Relaxed structures from a DFT study of N on Se's site beside N on Se's site in the same plane in free-standing monolayer 2H-WSe2

They can include metastable forms and reference structures, such as a clean host or a free molecule. Learned potentials proposed many of the starting structures, and made any amorphous part.

A slab (N2Se70W36, charge +2), relaxed in r2SCAN+rVV10:
108
Lattice="19.7951 0 0 -9.8975 17.143 0 0 0 19" pbc="T T F"
Se 0.015 1.889 7.63
Se -1.655 4.783 7.629
Se 3.321 1.91 7.929
Se 1.659 4.768 7.917
Se 0.016 7.635 7.929
Se 6.617 1.908 8.001
Se 9.896 1.906 8.032
Se 13.181 1.897 8.001
Se 16.507 1.911 7.955
Se 4.954 4.76 7.998
Se 8.246 4.77 8.037
Se 11.55 4.763 8.026
Se 14.847 4.754 7.971
Se -3.307 7.634 7.95
Se 3.3 7.624 7.998
Se 6.602 7.622 8.038
Se 9.894 7.613 8.039
Se 13.184 7.618 8.005
Se -4.951 10.481 8.001
Se -1.649 10.496 7.98
Se 1.662 10.491 8
Se 4.955 10.471 8.037
Se 8.241 10.476 8.039
Se 11.544 10.475 8.028
Se -6.595 13.329 8.001
Se -3.289 13.339 8.004
Se 0.007 13.335 8.019
Se 3.3 13.332 8.032
Se 6.6 13.336 8.026
Se 9.891 13.324 8.006
Se -8.24 16.177 7.952
Se -4.932 16.181 7.981
Se -1.644 16.196 8.018
Se 1.65 16.191 8.021
Se 4.935 16.18 8.001
Se 8.241 16.196 7.972
W 0.013 0.149 9.538
W 1.516 2.783 9.496
W -1.5 2.943 9.477
W -0.133 5.635 9.497
W -3.164 5.652 9.535
W 3.296 0.022 9.609
W 16.496 0.027 9.635
W 4.94 2.848 9.644
W 14.87 2.844 9.634
W 3.274 5.699 9.638
W -1.632 8.558 9.608
W 1.638 8.57 9.644
W 14.845 8.56 9.648
W 11.537 14.29 9.649
W 6.584 0.006 9.67
W 13.206 0.005 9.68
W 8.241 2.86 9.694
W 11.557 2.861 9.689
W 6.574 5.711 9.695
W 9.905 5.707 9.704
W 13.234 5.707 9.667
W 4.933 8.553 9.695
W 8.251 8.573 9.709
W 11.552 8.568 9.694
W -6.589 11.434 9.679
W -3.296 11.43 9.665
W -0.002 11.412 9.67
W 3.299 11.42 9.695
W 6.596 11.439 9.704
W 9.897 11.434 9.694
W -4.947 14.287 9.665
W -1.647 14.287 9.681
W 1.648 14.292 9.693
W 4.957 14.293 9.69
W 8.259 14.321 9.668
W 0.005 17.138 9.693
N -0.055 1.944 10.415
N -1.643 4.696 10.414
Se 3.18 1.931 11.246
Se 16.647 1.992 11.22
Se 1.496 4.674 11.212
Se -3.249 7.537 11.248
Se -0.037 7.503 11.246
Se -8.293 16.275 11.25
Se 6.567 1.905 11.344
Se 13.234 1.914 11.338
Se 4.893 4.735 11.331
Se 14.972 4.75 11.271
Se 3.247 7.583 11.33
Se 13.229 7.61 11.34
Se -1.654 10.437 11.316
Se 1.634 10.449 11.344
Se -4.932 10.457 11.332
Se -3.302 13.332 11.34
Se -0.004 13.318 11.346
Se -6.606 13.357 11.333
Se 9.906 13.366 11.34
Se -4.984 16.206 11.317
Se -1.665 16.194 11.347
Se 4.976 16.218 11.339
Se 8.3 16.304 11.272
Se 9.9 1.905 11.357
Se 8.235 4.762 11.364
Se 11.587 4.763 11.354
Se 6.586 7.612 11.367
Se 9.909 7.614 11.371
Se 4.943 10.465 11.364
Se 8.249 10.488 11.371
Se 11.56 10.483 11.355
Se 3.301 13.335 11.357
Se 6.618 13.367 11.355
Se 1.661 16.198 11.36

A slab (N2Se70W36, charge +1, net moment 1 μB), relaxed in r2SCAN+rVV10:
108
Lattice="19.7951 0 0 -9.8975 17.143 0 0 0 19" pbc="T T F"
Se 0.014 1.891 7.635
Se -1.654 4.78 7.634
Se 3.323 1.908 7.928
Se 1.657 4.766 7.912
Se 0.016 7.637 7.928
Se 6.613 1.907 8.002
Se 9.897 1.907 8.029
Se 13.182 1.896 8
Se 16.504 1.909 7.958
Se 4.954 4.764 7.999
Se 8.247 4.768 8.036
Se 11.549 4.762 8.026
Se 14.849 4.755 7.97
Se -3.306 7.628 7.953
Se 3.303 7.621 8
Se 6.601 7.621 8.036
Se 9.895 7.615 8.038
Se 13.187 7.617 8.005
Se -4.951 10.481 8
Se -1.647 10.494 7.978
Se 1.66 10.488 8.001
Se 4.954 10.472 8.036
Se 8.243 10.475 8.038
Se 11.544 10.474 8.027
Se -6.595 13.328 8
Se -3.292 13.337 8.005
Se 0.007 13.336 8.016
Se 3.301 13.331 8.029
Se 6.599 13.335 8.025
Se 9.892 13.326 8.006
Se -8.243 16.18 7.954
Se -4.931 16.183 7.978
Se -1.643 16.194 8.016
Se 1.648 16.189 8.021
Se 4.935 16.182 8
Se 8.244 16.195 7.971
W 0.007 0.155 9.539
W 1.524 2.788 9.495
W -1.503 2.942 9.481
W -3.161 5.643 9.537
W -0.123 5.639 9.495
W 3.297 0.019 9.608
W 16.498 0.021 9.632
W 14.867 2.848 9.633
W 4.936 2.853 9.643
W 3.265 5.693 9.636
W -1.634 8.56 9.607
W 1.639 8.563 9.643
W 14.848 8.561 9.648
W 11.541 14.292 9.648
W 6.587 0.004 9.667
W 9.9 -0.001 9.689
W 13.205 0.004 9.678
W 8.241 2.857 9.692
W 11.558 2.857 9.687
W 6.579 5.711 9.693
W 9.905 5.709 9.701
W 13.233 5.708 9.665
W 4.937 8.556 9.693
W 8.249 8.571 9.706
W 11.554 8.567 9.691
W -6.59 11.433 9.677
W -3.294 11.425 9.662
W -0.002 11.416 9.667
W 3.296 11.421 9.692
W 6.598 11.437 9.701
W 9.898 11.436 9.691
W -4.95 14.291 9.663
W -1.648 14.286 9.678
W 1.65 14.288 9.689
W 4.955 14.295 9.687
W 8.26 14.318 9.666
N -0.05 1.952 10.415
N -1.634 4.693 10.416
Se 3.182 1.93 11.245
Se 16.639 1.987 11.216
Se 1.49 4.67 11.214
Se -3.248 7.535 11.247
Se -0.036 7.505 11.244
Se -8.294 16.277 11.247
Se 6.565 1.904 11.338
Se 13.234 1.913 11.335
Se 4.893 4.739 11.326
Se 11.586 4.762 11.35
Se 14.971 4.751 11.272
Se 3.251 7.581 11.325
Se 13.23 7.609 11.336
Se -1.651 10.437 11.314
Se 1.632 10.447 11.339
Se -4.932 10.458 11.33
Se -3.304 13.33 11.333
Se -0.005 13.319 11.343
Se -6.605 13.356 11.33
Se 9.906 13.367 11.337
Se -4.982 16.208 11.314
Se -1.664 16.193 11.343
Se 4.975 16.218 11.336
Se 8.301 16.302 11.272
Se 9.9 1.906 11.354
Se 8.237 4.76 11.36
Se 6.585 7.611 11.365
Se 9.909 7.616 11.366
Se 4.942 10.467 11.36
Se 8.251 10.486 11.366
Se 11.559 10.483 11.35
Se 3.302 13.334 11.354
Se 6.617 13.366 11.35
Se 1.659 16.196 11.353

A slab (N2Se70W36), relaxed in r2SCAN+rVV10:
108
Lattice="19.7951 0 0 -9.8975 17.143 0 0 0 19" pbc="T T F"
Se 0.016 1.893 7.635
Se -1.65 4.78 7.634
Se 3.325 1.906 7.922
Se 1.658 4.766 7.897
Se 0.015 7.64 7.921
Se 6.609 1.907 8.006
Se 9.897 1.908 8.029
Se 13.183 1.895 7.998
Se 16.502 1.907 7.958
Se 4.953 4.768 8.002
Se 8.249 4.766 8.036
Se 11.548 4.761 8.028
Se 14.85 4.757 7.969
Se -3.304 7.622 7.955
Se 3.308 7.618 8.002
Se 6.601 7.619 8.037
Se 9.894 7.616 8.04
Se 13.19 7.616 8.007
Se -4.95 10.479 8.001
Se -1.645 10.494 7.978
Se 1.659 10.483 8.005
Se 4.954 10.474 8.036
Se 8.245 10.472 8.041
Se 11.544 10.473 8.029
Se -6.595 13.328 8.001
Se -3.294 13.336 8.008
Se 0.007 13.338 8.016
Se 3.303 13.329 8.029
Se 6.599 13.333 8.028
Se 9.892 13.327 8.006
Se -8.246 16.182 7.956
Se -4.93 16.184 7.978
Se -1.642 16.193 8.016
Se 1.647 16.188 8.024
Se 4.934 16.181 7.998
Se 8.247 16.196 7.971
W 0.004 0.164 9.539
W 1.536 2.798 9.486
W -1.503 2.942 9.483
W -3.156 5.633 9.537
W -0.106 5.645 9.486
W 3.297 0.018 9.605
W 16.5 0.016 9.629
W 4.926 2.855 9.642
W 14.864 2.852 9.629
W 3.253 5.686 9.632
W -4.943 8.56 9.648
W -1.634 8.559 9.605
W 1.638 8.551 9.641
W -8.254 14.293 9.648
W 6.591 0.001 9.667
W 9.898 0.002 9.689
W 13.206 0.004 9.676
W 8.241 2.856 9.691
W 11.56 2.854 9.687
W 6.584 5.709 9.693
W 9.904 5.711 9.702
W 13.232 5.709 9.665
W 4.939 8.56 9.692
W 8.247 8.569 9.708
W 11.556 8.565 9.692
W -6.59 11.431 9.678
W -3.293 11.419 9.662
W -0.001 11.42 9.667
W 3.296 11.421 9.691
W 6.599 11.434 9.702
W 9.898 11.438 9.692
W -4.953 14.294 9.663
W -1.648 14.285 9.678
W 1.652 14.284 9.689
W 4.954 14.297 9.686
W 8.262 14.317 9.665
N -0.049 1.96 10.414
N -1.625 4.691 10.413
Se 3.18 1.931 11.242
Se 16.633 1.982 11.21
Se 1.481 4.664 11.215
Se -3.243 7.529 11.243
Se -0.036 7.502 11.242
Se -8.296 16.281 11.244
Se 6.56 1.905 11.333
Se 13.237 1.913 11.333
Se 4.888 4.742 11.319
Se 11.586 4.76 11.347
Se 14.973 4.752 11.272
Se 3.253 7.575 11.319
Se 13.234 7.606 11.335
Se -1.647 10.435 11.312
Se 1.631 10.44 11.333
Se -4.931 10.457 11.33
Se 11.559 10.482 11.35
Se -3.306 13.328 11.33
Se -0.004 13.32 11.343
Se -6.605 13.356 11.33
Se 6.618 13.366 11.347
Se 9.906 13.369 11.336
Se -4.983 16.212 11.313
Se -1.662 16.192 11.343
Se 1.658 16.194 11.349
Se 4.976 16.219 11.334
Se 8.303 16.304 11.271
Se 9.901 1.907 11.354
Se 8.239 4.757 11.36
Se 6.583 7.609 11.364
Se 9.908 7.616 11.366
Se 4.941 10.468 11.36
Se 8.252 10.485 11.366
Se 3.304 13.333 11.353

A slab (N2Se70W36, net moment 2 μB), relaxed in r2SCAN+rVV10:
108
Lattice="19.7951 0 0 -9.8975 17.143 0 0 0 19" pbc="T T F"
Se 0.003 1.894 7.638
Se -1.657 4.769 7.637
Se 3.314 1.909 7.943
Se 16.5 1.907 7.913
Se 1.657 4.766 7.924
Se 0.011 7.629 7.943
Se 6.608 1.905 8.007
Se 9.898 1.908 8.025
Se 13.192 1.901 7.99
Se 4.951 4.765 8
Se 8.246 4.765 8.035
Se 11.543 4.76 8.018
Se 14.839 4.766 7.957
Se -3.307 7.62 7.955
Se 3.303 7.618 8
Se 6.598 7.619 8.037
Se 9.894 7.617 8.037
Se 13.189 7.62 8.008
Se -4.951 10.48 8.006
Se -1.648 10.489 7.985
Se 1.655 10.484 8.007
Se 4.951 10.473 8.035
Se 8.245 10.474 8.037
Se 11.544 10.474 8.027
Se -6.596 13.33 8.006
Se -3.295 13.336 8.01
Se 0.005 13.337 8.018
Se 3.302 13.332 8.026
Se 6.595 13.33 8.018
Se 9.894 13.326 8.008
Se -8.251 16.183 7.956
Se -4.936 16.185 7.985
Se -1.644 16.193 8.018
Se 1.65 16.19 8.019
Se 4.943 16.188 7.99
Se 8.248 16.182 7.958
W -1.536 2.922 9.436
W -0.009 0.15 9.538
W 1.508 2.785 9.512
W -3.174 5.631 9.537
W -0.133 5.627 9.513
W 3.289 0.012 9.615
W 16.515 0.032 9.613
W 4.937 2.858 9.649
W 14.884 2.857 9.612
W 3.278 5.701 9.645
W -1.645 8.556 9.615
W 1.645 8.561 9.649
W 6.588 0.001 9.67
W 9.902 0.002 9.686
W 13.212 0.008 9.667
W 8.242 2.855 9.69
W 11.565 2.857 9.679
W 6.581 5.709 9.692
W 9.905 5.71 9.697
W 13.217 5.708 9.659
W -4.94 8.559 9.652
W 4.935 8.558 9.693
W 8.247 8.57 9.704
W 11.554 8.568 9.691
W -6.594 11.431 9.68
W -3.294 11.422 9.667
W -0.004 11.419 9.67
W 3.295 11.424 9.69
W 6.599 11.436 9.698
W 9.898 11.436 9.691
W -8.254 14.299 9.652
W -4.952 14.293 9.667
W -1.649 14.286 9.68
W 1.653 14.288 9.686
W 4.958 14.301 9.679
W 8.252 14.306 9.66
N -0.043 1.954 10.419
N -1.628 4.701 10.419
Se 3.184 1.928 11.249
Se 16.659 1.999 11.219
Se 1.505 4.678 11.216
Se -0.038 7.508 11.249
Se 6.567 1.903 11.338
Se 9.908 1.908 11.348
Se 13.255 1.92 11.319
Se 4.899 4.743 11.333
Se 11.582 4.757 11.346
Se 14.96 4.754 11.261
Se -3.251 7.523 11.257
Se 3.258 7.584 11.333
Se 13.228 7.604 11.333
Se -1.651 10.436 11.318
Se 1.633 10.45 11.338
Se -4.933 10.457 11.332
Se -3.305 13.33 11.335
Se -0.002 13.324 11.342
Se 3.307 13.341 11.348
Se -6.607 13.355 11.332
Se 6.611 13.365 11.346
Se 9.901 13.368 11.334
Se -4.984 16.21 11.318
Se -1.658 16.193 11.342
Se 1.667 16.2 11.344
Se 4.992 16.233 11.32
Se -8.306 16.28 11.257
Se 8.298 16.293 11.262
Se 8.241 4.758 11.356
Se 6.585 7.611 11.361
Se 9.907 7.615 11.363
Se 4.942 10.471 11.357
Se 8.25 10.485 11.363
Se 11.556 10.481 11.352

A slab (N2Se70W36), relaxed in HSE06:
108
Lattice="19.7233 0 0 -9.8616 17.0809 0 0 0 19" pbc="T T F"
Se 0.017 1.889 7.646
Se -1.642 4.763 7.645
Se 3.313 1.9 7.921
Se 1.652 4.749 7.895
Se 0.015 7.613 7.921
Se 6.584 1.902 8.003
Se 9.859 1.902 8.026
Se 13.131 1.887 7.997
Se 16.44 1.899 7.967
Se 8.22 4.749 8.032
Se 11.508 4.744 8.026
Se 14.8 4.738 7.97
Se 4.934 4.752 7.998
Se -3.292 7.594 7.956
Se 3.296 7.59 7.998
Se 6.577 7.593 8.032
Se 9.858 7.589 8.036
Se 13.142 7.588 8.004
Se -4.933 10.441 7.999
Se 1.652 10.444 8.002
Se 4.936 10.437 8.031
Se 8.215 10.436 8.036
Se 11.502 10.436 8.026
Se -1.639 10.456 7.976
Se -6.572 13.281 7.999
Se -3.283 13.287 8.006
Se 0.006 13.289 8.013
Se 3.29 13.281 8.025
Se 6.576 13.288 8.026
Se 9.856 13.28 8.003
Se -8.218 16.126 7.956
Se -4.913 16.127 7.976
Se -1.637 16.134 8.013
Se 1.639 16.129 8.022
Se 4.912 16.122 7.997
Se 8.216 16.141 7.97
W 0.003 0.162 9.539
W 1.535 2.791 9.484
W -1.493 2.932 9.492
W -3.145 5.615 9.539
W -0.102 5.627 9.484
W 3.285 0.018 9.602
W 16.436 0.012 9.629
W 4.908 2.848 9.636
W 14.803 2.84 9.629
W 3.242 5.667 9.626
W -1.628 8.53 9.602
W 1.633 8.52 9.636
W 14.796 8.53 9.643
W 11.498 14.242 9.643
W 6.566 0.002 9.661
W 9.86 0.002 9.683
W 13.154 0.003 9.672
W 8.21 2.847 9.684
W 11.516 2.844 9.681
W 6.561 5.69 9.684
W 9.868 5.691 9.694
W 13.186 5.69 9.66
W 4.921 8.53 9.684
W 8.217 8.54 9.699
W 11.514 8.535 9.685
W -6.567 11.391 9.671
W -3.282 11.379 9.657
W -0.002 11.379 9.661
W 3.284 11.38 9.684
W 6.576 11.394 9.694
W 9.861 11.397 9.685
W -4.936 14.243 9.657
W -1.643 14.234 9.672
W 1.645 14.231 9.683
W 4.934 14.244 9.68
W 8.234 14.268 9.66
N -0.049 1.953 10.411
N -1.62 4.675 10.41
Se 3.171 1.925 11.235
Se 16.559 1.968 11.203
Se 1.48 4.65 11.209
Se -3.233 7.507 11.238
Se -0.034 7.478 11.235
Se -8.265 16.22 11.238
Se 6.535 1.9 11.323
Se 9.862 1.901 11.344
Se 13.18 1.904 11.327
Se 4.872 4.728 11.31
Se 8.208 4.742 11.349
Se 11.544 4.745 11.337
Se 14.917 4.735 11.268
Se 3.243 7.549 11.309
Se 13.184 7.581 11.327
Se -4.915 10.42 11.32
Se -1.641 10.399 11.304
Se 1.626 10.403 11.323
Se 4.924 10.431 11.348
Se 11.516 10.444 11.339
Se -6.582 13.308 11.32
Se -3.295 13.28 11.32
Se -0.005 13.272 11.333
Se 3.29 13.283 11.343
Se 6.594 13.318 11.336
Se 9.87 13.32 11.327
Se -1.658 16.134 11.333
Se 1.648 16.134 11.34
Se -4.964 16.154 11.304
Se 4.952 16.155 11.327
Se 8.271 16.244 11.268
Se 6.559 7.583 11.352
Se 9.872 7.59 11.355
Se 8.222 10.447 11.354

A slab (N2Se70W36, net moment 2 μB), relaxed in HSE06:
108
Lattice="19.7233 0 0 -9.8616 17.0809 0 0 0 19" pbc="T T F"
Se 0.003 1.887 7.647
Se -1.652 4.752 7.647
Se 3.304 1.899 7.941
Se 16.436 1.898 7.907
Se 1.651 4.749 7.92
Se 0.009 7.605 7.942
Se 6.584 1.898 8.006
Se 9.861 1.901 8.022
Se 13.141 1.893 7.986
Se 4.933 4.748 7.998
Se 8.216 4.748 8.032
Se 11.5 4.744 8.015
Se 14.782 4.749 7.952
Se -3.295 7.594 7.952
Se 3.291 7.59 7.998
Se 6.574 7.591 8.034
Se 9.857 7.59 8.034
Se 13.14 7.593 8.005
Se -4.933 10.441 8.004
Se 1.649 10.446 8.005
Se 4.933 10.434 8.032
Se 8.215 10.435 8.035
Se 11.501 10.436 8.025
Se -1.642 10.454 7.983
Se -6.573 13.281 8.004
Se -3.284 13.287 8.008
Se 0.005 13.289 8.015
Se 3.29 13.283 8.023
Se 6.571 13.28 8.015
Se 9.858 13.277 8.005
Se -8.219 16.124 7.953
Se -4.917 16.125 7.983
Se -1.638 16.134 8.015
Se 1.642 16.131 8.016
Se 4.923 16.127 7.986
Se 8.217 16.121 7.953
W -1.537 2.908 9.429
W -0.011 0.143 9.532
W 1.509 2.778 9.508
W -3.17 5.613 9.531
W -0.127 5.611 9.51
W 3.278 0.009 9.61
W 16.454 0.03 9.605
W 4.917 2.847 9.643
W 14.828 2.847 9.604
W 3.263 5.678 9.639
W -4.922 8.526 9.646
W -1.64 8.528 9.61
W 1.637 8.529 9.644
W -8.225 14.248 9.646
W 6.566 0.001 9.665
W 9.865 0.002 9.68
W 13.163 0.008 9.66
W 8.212 2.845 9.684
W 11.522 2.846 9.672
W 6.557 5.688 9.687
W 9.867 5.69 9.691
W 13.169 5.688 9.653
W 4.917 8.528 9.687
W 8.216 8.539 9.699
W 11.511 8.537 9.685
W -6.571 11.389 9.675
W -3.283 11.381 9.661
W -0.003 11.379 9.665
W 3.283 11.383 9.684
W 6.574 11.394 9.692
W 9.862 11.394 9.685
W -4.934 14.24 9.661
W -1.643 14.234 9.674
W 1.647 14.236 9.68
W 4.939 14.248 9.672
W 8.223 14.254 9.653
N -0.039 1.945 10.406
N -1.622 4.688 10.406
Se 3.176 1.917 11.241
Se 16.592 1.988 11.209
Se 1.504 4.663 11.208
Se -3.24 7.498 11.249
Se -0.038 7.486 11.241
Se -8.275 16.219 11.249
Se 6.543 1.896 11.327
Se 9.872 1.901 11.339
Se 13.206 1.913 11.308
Se 4.881 4.726 11.323
Se 8.21 4.74 11.347
Se 11.539 4.74 11.335
Se 14.902 4.735 11.252
Se 3.247 7.556 11.323
Se 13.179 7.576 11.324
Se -4.917 10.418 11.322
Se -1.645 10.401 11.309
Se 1.627 10.412 11.328
Se 4.923 10.433 11.347
Se 11.513 10.443 11.343
Se -6.584 13.307 11.322
Se -3.294 13.281 11.326
Se -0.002 13.276 11.333
Se 3.295 13.292 11.339
Se 6.587 13.316 11.335
Se 9.864 13.319 11.324
Se -4.964 16.15 11.309
Se -1.652 16.134 11.333
Se 1.661 16.142 11.334
Se 4.973 16.174 11.308
Se 8.265 16.231 11.253
Se 6.56 7.583 11.352
Se 9.87 7.588 11.353
Se 8.22 10.447 11.353

A slab (N2Se70W36, charge -1, net moment 1 μB), relaxed in r2SCAN+rVV10:
108
Lattice="19.7951 0 0 -9.8975 17.143 0 0 0 19" pbc="T T F"
Se 0.005 1.898 7.634
Se -1.652 4.769 7.634
Se 3.312 1.911 7.93
Se 16.509 1.911 7.934
Se 1.655 4.765 7.904
Se 0.013 7.627 7.929
Se 6.604 1.908 8.009
Se 9.899 1.909 8.03
Se 13.194 1.901 7.994
Se 4.952 4.769 8.002
Se 8.249 4.765 8.038
Se 11.548 4.762 8.025
Se 14.847 4.768 7.96
Se -3.306 7.612 7.956
Se 3.308 7.617 8.002
Se 6.6 7.619 8.04
Se 9.893 7.617 8.042
Se 13.187 7.619 8.008
Se -4.951 10.476 8.005
Se -1.646 10.487 7.984
Se 1.656 10.478 8.009
Se 4.953 10.474 8.038
Se 8.244 10.472 8.043
Se 11.544 10.474 8.032
Se -6.599 13.33 8.006
Se -3.296 13.335 8.013
Se 0.006 13.336 8.019
Se 3.304 13.332 8.03
Se 6.6 13.333 8.025
Se 9.894 13.323 8.008
Se -8.257 16.187 7.956
Se -4.938 16.187 7.984
Se -1.644 16.193 8.02
Se 1.651 16.191 8.024
Se 4.945 16.188 7.994
Se 8.255 16.187 7.961
W -0.009 0.17 9.536
W 1.516 2.794 9.495
W -1.516 2.935 9.461
W -3.157 5.62 9.535
W -0.121 5.63 9.495
W 3.287 0.018 9.609
W 16.517 0.024 9.619
W 4.923 2.86 9.645
W 14.879 2.862 9.619
W 3.262 5.692 9.636
W 1.64 8.546 9.645
W -1.639 8.55 9.609
W 6.588 0.002 9.67
W 9.9 0.002 9.689
W 13.214 0.009 9.672
W 8.241 2.855 9.692
W 11.566 2.855 9.683
W 6.584 5.708 9.694
W 9.905 5.709 9.702
W 13.225 5.714 9.662
W 4.937 8.561 9.694
W 8.246 8.569 9.709
W 11.554 8.567 9.694
W 14.852 8.556 9.651
W -6.591 11.432 9.681
W -3.294 11.418 9.666
W -0.003 11.417 9.669
W 3.295 11.422 9.692
W 6.598 11.436 9.702
W 9.898 11.436 9.694
W -4.955 14.295 9.666
W -1.649 14.285 9.68
W 1.653 14.286 9.689
W 4.958 14.303 9.683
W 8.263 14.309 9.663
W 11.537 14.297 9.652
N -0.052 1.964 10.44
N -1.624 4.687 10.44
Se 3.171 1.935 11.246
Se 16.653 1.994 11.221
Se 1.484 4.666 11.216
Se -0.038 7.492 11.246
Se 6.557 1.906 11.334
Se 13.255 1.921 11.325
Se 4.889 4.744 11.324
Se 11.589 4.759 11.347
Se 14.974 4.757 11.269
Se -3.245 7.514 11.251
Se 3.255 7.576 11.324
Se 13.231 7.605 11.336
Se -1.648 10.428 11.313
Se 1.631 10.438 11.334
Se -4.931 10.453 11.332
Se -3.307 13.328 11.332
Se -0.003 13.32 11.343
Se -6.609 13.358 11.332
Se 6.618 13.369 11.347
Se 9.904 13.368 11.337
Se -4.989 16.215 11.314
Se -1.661 16.193 11.343
Se 1.666 16.199 11.346
Se 4.993 16.232 11.326
Se -8.311 16.288 11.251
Se 8.308 16.301 11.269
Se 9.907 1.908 11.351
Se 8.239 4.756 11.359
Se 6.582 7.609 11.364
Se 9.907 7.615 11.366
Se 4.94 10.471 11.359
Se 8.25 10.485 11.366
Se 11.559 10.482 11.353
Se 3.308 13.338 11.35

A slab (N2Se70W36, charge -1, net moment 1 μB), relaxed in HSE06:
108
Lattice="19.7233 0 0 -9.8616 17.0809 0 0 0 19" pbc="T T F"
Se 0.005 1.893 7.645
Se -1.644 4.751 7.645
Se 3.299 1.904 7.929
Se 16.449 1.905 7.938
Se 1.648 4.747 7.904
Se 0.012 7.6 7.929
Se 6.578 1.902 8.006
Se 9.862 1.902 8.026
Se 13.144 1.895 7.992
Se 8.218 4.748 8.034
Se 11.507 4.745 8.022
Se 14.795 4.749 7.96
Se 4.933 4.752 7.999
Se -3.294 7.583 7.957
Se 3.296 7.589 7.999
Se 6.575 7.592 8.036
Se 9.857 7.589 8.038
Se 13.139 7.592 8.005
Se -4.934 10.437 8.003
Se -1.642 10.449 7.982
Se 1.65 10.44 8.006
Se 4.934 10.437 8.033
Se 8.214 10.435 8.038
Se 11.502 10.436 8.028
Se -6.576 13.283 8.003
Se -3.285 13.286 8.01
Se 0.005 13.288 8.016
Se 3.292 13.283 8.026
Se 6.577 13.286 8.022
Se 9.857 13.275 8.004
Se -8.229 16.13 7.957
Se -4.921 16.129 7.982
Se -1.639 16.135 8.016
Se 1.644 16.132 8.021
Se 4.926 16.129 7.992
Se 8.224 16.131 7.961
W -0.011 0.168 9.536
W 1.514 2.785 9.494
W -1.511 2.926 9.467
W -3.148 5.6 9.534
W -0.118 5.613 9.494
W 3.275 0.018 9.606
W 16.454 0.021 9.617
W 4.904 2.851 9.64
W 14.821 2.852 9.616
W 3.251 5.673 9.631
W -1.634 8.521 9.605
W 1.635 8.516 9.639
W 14.796 8.523 9.646
W 11.493 14.244 9.646
W 6.563 0.002 9.663
W 9.863 0.003 9.682
W 13.165 0.008 9.666
W 8.211 2.845 9.685
W 11.523 2.845 9.677
W 6.56 5.688 9.686
W 9.868 5.69 9.694
W 13.178 5.695 9.657
W 4.919 8.531 9.686
W 8.216 8.539 9.701
W 11.512 8.536 9.687
W -6.568 11.39 9.674
W -3.283 11.376 9.66
W -0.004 11.376 9.663
W 3.283 11.381 9.684
W 6.574 11.395 9.694
W 9.861 11.395 9.687
W -4.938 14.243 9.66
W -1.644 14.234 9.674
W 1.647 14.234 9.682
W 4.939 14.25 9.677
W 8.235 14.257 9.657
N -0.053 1.959 10.439
N -1.617 4.671 10.438
Se 3.161 1.927 11.239
Se 16.583 1.982 11.215
Se 1.483 4.652 11.211
Se -3.235 7.489 11.244
Se -0.036 7.469 11.239
Se -8.281 16.227 11.244
Se 6.533 1.9 11.324
Se 9.869 1.902 11.34
Se 13.203 1.913 11.317
Se 4.873 4.728 11.315
Se 8.209 4.74 11.348
Se 11.546 4.743 11.336
Se 14.916 4.74 11.263
Se 3.244 7.549 11.314
Se 13.18 7.579 11.328
Se -4.915 10.415 11.322
Se -1.643 10.392 11.305
Se 1.625 10.401 11.323
Se 4.923 10.433 11.348
Se 11.516 10.444 11.341
Se -6.587 13.309 11.322
Se -3.296 13.28 11.321
Se -0.003 13.273 11.332
Se 3.295 13.289 11.34
Se 6.594 13.32 11.336
Se 9.867 13.318 11.328
Se -1.656 16.135 11.332
Se 1.658 16.14 11.335
Se -4.971 16.155 11.305
Se 4.971 16.17 11.317
Se 8.276 16.241 11.264
Se 6.558 7.582 11.353
Se 9.87 7.588 11.355
Se 8.22 10.447 11.355
